Relaxed crystal structures

Na2Ti2NbTe5 (Pmm2), relaxed in r2SCAN:
{"group": "Pmm2", "cell": {"a": 3.941, "b": 19.056, "c": 6.821}, "sites": [["Na", "2g", 0, 0.2074, 0], ["Na", "2h", 0.5, 0.2068, 0.4895], ["Ti", "2g", 0, 0.4071, 0.3413], ["Ti", "2h", 0.5, 0.4087, 0.8125], ["Nb", "1a", 0, 0, 0.9941], ["Nb", "1c", 0.5, 0, 0.4956], ["Te", "1b", 0, 0.5, 0.9937], ["Te", "1d", 0.5, 0.5, 0.4887], ["Te", "2g", 0, 0.0903, 0.3281], ["Te", "2g", 0, 0.3194, 0.6634], ["Te", "2h", 0.5, 0.0908, 0.8284], ["Te", "2h", 0.5, 0.3254, 0.1588]]}

K3TlTi2Nb2Te8 (P-3m1), relaxed in r2SCAN:
{"group": "P-3m1", "cell": {"a": 3.967, "c": 34.159}, "sites": [["Tl", "1a", 0, 0, 0], ["Te", "2d", "1/3", "2/3", 0.0762], ["Nb", "2c", 0, 0, 0.1264], ["Te", "2d", "1/3", "2/3", 0.1766], ["K", "2c", 0, 0, 0.2533], ["Te", "2d", "2/3", "1/3", 0.3284], ["Ti", "2c", 0, 0, 0.3764], ["Te", "2d", "1/3", "2/3", 0.4244], ["K", "1b", 0, 0, 0.5]]}

RbBa5Nb2Te10 (I422), relaxed in r2SCAN:
{"group": "I422", "cell": {"a": 9.486, "c": 15.591}, "sites": [["Rb", "2a", 0, 0, 0], ["Ba", "2b", 0, 0, 0.5], ["Ba", "8j", 0.156, 0.656, 0.25], ["Nb", "4c", 0, 0.5, 0], ["Te", "4e", 0, 0, 0.2592], ["Te", "16k", 0.1579, 0.6495, 0.8969]]}

NbCrSn4 (F222), relaxed in r2SCAN:
{"group": "F222", "cell": {"a": 5.613, "b": 9.837, "c": 19.072}, "sites": [["Nb", "8g", 0, 0, 0.3722], ["Cr", "8h", 0.25, 0.25, 0.8772], ["Sn", "8g", 0, 0, 0.0806], ["Sn", "8h", 0.25, 0.25, 0.3321], ["Sn", "8f", 0, 0.3353, 0], ["Sn", "8i", 0.25, 0.9169, 0.25]]}

NbCrSn4 (F222), relaxed in PBEsol:
{"group": "F222", "cell": {"a": 5.536, "b": 9.515, "c": 18.67}, "sites": [["Nb", "8g", 0, 0, 0.3738], ["Cr", "8h", 0.25, 0.25, 0.8775], ["Sn", "8g", 0, 0, 0.0809], ["Sn", "8h", 0.25, 0.25, 0.3324], ["Sn", "8f", 0, 0.3276, 0], ["Sn", "8i", 0.25, 0.9137, 0.25]]}

NaTlMgTiNbTe5 (Pm), relaxed in r2SCAN:
{"group": "Pm", "cell": {"a": 7.014, "b": 3.996, "c": 19.661, "beta": 90.02}, "sites": [["Nb", "1a", 0, 0, 0], ["Nb", "1b", 0.5006, 0.5, -0.0005], ["Te", "1a", 0.3332, 0, 0.0864], ["Te", "1b", 0.8321, 0.5, 0.0867], ["Na", "1a", 0.0021, 0, 0.1992], ["Na", "1b", 0.5, 0.5, 0.2009], ["Te", "1a", 0.6769, 0, 0.3061], ["Te", "1b", 0.1601, 0.5, 0.3116], ["Ti", "1a", -0.0089, 0, 0.3922], ["Mg", "1b", 0.5039, 0.5, 0.3849], ["Te", "1a", 0.3264, 0, 0.4807], ["Te", "1b", 0.8284, 0.5, 0.4805], ["Mg", "1a", 0.0055, 0, 0.577], ["Ti", "1b", 0.4936, 0.5, 0.5678], ["Te", "1a", 0.6587, 0, 0.649], ["Te", "1b", 0.1799, 0.5, 0.6564], ["Tl", "1a", -0.0001, 0, 0.777], ["Tl", "1b", 0.5056, 0.5, 0.7796], ["Te", "1a", 0.3315, 0, 0.9134], ["Te", "1b", 0.8337, 0.5, 0.9141]]}

Cs2Ti2NbTe5 (P-6m2), relaxed in r2SCAN:
{"group": "P-6m2", "cell": {"a": 4.02, "c": 21.835}, "sites": [["Nb", "1a", 0, 0, 0], ["Te", "2h", "1/3", "2/3", 0.0779], ["Cs", "2g", 0, 0, 0.2132], ["Te", "2i", "2/3", "1/3", 0.3477], ["Ti", "2g", 0, 0, 0.4205], ["Te", "1d", "1/3", "2/3", 0.5]]}
